Relaxed structures from a DFT study of gaseous AlMe2(O2CH); name: (formato)dimethylaluminium

They can include metastable forms and fragments. An ion may have rearranged or come apart. Learned potentials proposed many of the starting structures.

The cation of AlMe2(O2CH) (1 Al, 3 C, 7 H and 2 O atoms, charge +1, doublet), relaxed in ωB97X-D3(BJ):
13
pbc="F F F"
Al -0.116 0.002 0.313
C 0.486 -1.771 0.755
H 0.135 -1.974 1.783
H 0.058 -2.519 0.072
H 1.584 -1.834 0.728
C 0.576 0.242 -1.762
H 1.221 -0.599 -2.035
H 1.064 1.204 -1.543
H -0.442 0.255 -2.181
O -1.772 0.844 0.39
C -1.173 1.801 0.989
O 0.087 1.654 1.144
H -1.708 2.695 1.348

The anion of AlMe2(O2CH) (1 Al, 3 C, 7 H and 2 O atoms, charge -1, doublet), relaxed in ωB97X-D3(BJ):
13
pbc="F F F"
Al -0.07 0.158 0.035
C 0.432 -1.561 0.91
H 0.207 -1.553 1.992
H -0.11 -2.418 0.465
H 1.512 -1.775 0.797
C 0.342 0.13 -1.914
H 1.419 -0.039 -2.102
H 0.064 1.082 -2.401
H -0.203 -0.681 -2.434
O 0.375 1.672 0.947
C -0.976 1.901 1.085
O -1.679 0.859 0.524
H -1.312 2.226 2.095
